Relaxed structures: I41/amd Sn(100) on P-6m2 TaN(10-11)

3 cells of Sn(100) on 5 of TaN(10-11), with [010] along [1-10-1]; the film is strained by +3.9% and −2.9% in the plane and −0.3% along its normal. The learned potential PET-MAD placed the film on the substrate, for up to three pairs of terminations. DFT then relaxed up to 6 Å on each side of the interface, with the rest of the substrate held and the rest of the film rigid, and the same atoms of each slab alone.

The interface (N35Sn24Ta35), relaxed in r2SCAN+rVV10:
94
Lattice="4.3957 3.8392 0 -5.861 7.6785 0 0 0 35.84" pbc="T T F"
N -0.001 2.987 6.514
N 2.93 2.987 6.514
N -4.396 6.826 6.514
N -1.466 6.826 6.514
N 1.465 6.826 6.514
Ta 1.47 1.493 6.761
Ta -2.926 5.332 6.761
Ta 0.005 5.332 6.761
Ta 2.935 5.332 6.761
Ta -1.46 9.171 6.761
N 0.001 0.914 8.339
N -1.465 4.753 8.339
N 1.466 4.753 8.339
N -2.93 8.592 8.339
N 0.001 8.592 8.339
Ta 0.001 3.108 8.638
Ta 2.932 3.108 8.638
Ta -4.394 6.948 8.638
Ta -1.464 6.948 8.638
Ta 1.467 6.948 8.638
N -1.465 2.589 10.259
N 1.465 2.589 10.259
N -2.93 6.428 10.259
N 0 6.428 10.259
N -1.465 10.268 10.259
Ta 0.001 0.962 10.546
Ta -1.464 4.801 10.546
Ta 1.466 4.801 10.546
Ta -2.93 8.641 10.546
Ta 0.001 8.641 10.546
N -2.931 4.285 12.13
N 0 4.285 12.13
N 2.931 4.285 12.13
N -4.396 8.125 12.13
N -1.465 8.125 12.13
Ta -1.465 2.646 12.447
Ta 1.465 2.646 12.447
Ta -2.93 6.485 12.447
Ta 0 6.485 12.447
Ta -1.465 10.324 12.447
N -0.002 2.127 14.036
N -4.395 5.965 14.033
N -1.464 5.968 14.036
N 1.466 5.968 14.039
N -2.931 9.805 14.034
Ta 2.929 4.325 14.349
Ta -4.398 8.165 14.347
Ta -1.465 8.166 14.347
Ta -2.928 4.327 14.351
Ta 0.002 4.326 14.352
N -1.462 3.819 15.949
N 1.463 3.812 15.945
N -2.929 7.656 15.941
N -1.468 11.486 15.943
N 0.005 7.662 15.952
Ta 0 2.159 16.268
Ta -4.394 6.012 16.261
Ta -1.464 6.017 16.266
Ta 1.465 6.007 16.273
Ta -2.927 9.844 16.259
N 1.458 1.653 17.731
N -0.001 5.548 17.747
N 2.918 5.507 17.749
N -1.463 9.347 17.742
N -2.922 5.542 17.754
Ta 1.462 3.826 18.186
Ta 4.378 3.836 18.194
Ta -1.423 3.86 18.169
Ta -2.946 7.708 18.171
Ta 0.023 7.726 18.172
Sn -0.246 1.957 20.446
Sn 2.793 2.527 20.484
Sn -4.408 6.587 20.536
Sn -2.642 3.972 20.72
Sn 0.449 5.032 20.656
Sn -1.511 7.489 20.671
Sn -0.777 2.001 23.394
Sn -4.638 7.186 23.404
Sn -3.061 9.885 23.423
Sn -2.812 4.506 23.527
Sn 0.794 4.647 23.511
Sn -1.215 7.154 23.5
Sn -0.383 1.417 26.408
Sn 2.343 2.715 26.402
Sn -2.337 3.977 26.408
Sn 0.39 5.274 26.402
Sn -4.29 6.536 26.408
Sn -1.564 7.834 26.402
Sn -0.79 2.046 29.299
Sn -2.744 4.605 29.299
Sn 0.816 4.627 29.284
Sn -4.697 7.165 29.299
Sn -1.137 7.187 29.284
Sn -3.091 9.746 29.284

The strained slab of I41/amd Sn(100) alone (Sn24), relaxed in r2SCAN+rVV10:
24
Lattice="4.3957 3.8392 0 -5.861 7.6785 0 0 0 22.4" pbc="T T F"
Sn -0.486 1.552 6.798
Sn 2.458 2.539 6.782
Sn -2.439 4.113 6.799
Sn 0.505 5.1 6.782
Sn -4.392 6.673 6.799
Sn -1.448 7.66 6.782
Sn -0.708 1.917 9.695
Sn -2.662 4.477 9.695
Sn 0.704 4.757 9.684
Sn -4.616 7.037 9.696
Sn -1.25 7.317 9.684
Sn -3.204 9.876 9.685
Sn -0.384 1.41 12.672
Sn 2.343 2.707 12.666
Sn -2.337 3.97 12.672
Sn 0.389 5.267 12.666
Sn -4.291 6.529 12.672
Sn -1.565 7.826 12.666
Sn 0.816 4.62 15.548
Sn -1.138 7.179 15.548
Sn -3.091 9.739 15.548
Sn -0.79 2.038 15.563
Sn -2.744 4.598 15.563
Sn -4.698 7.157 15.563
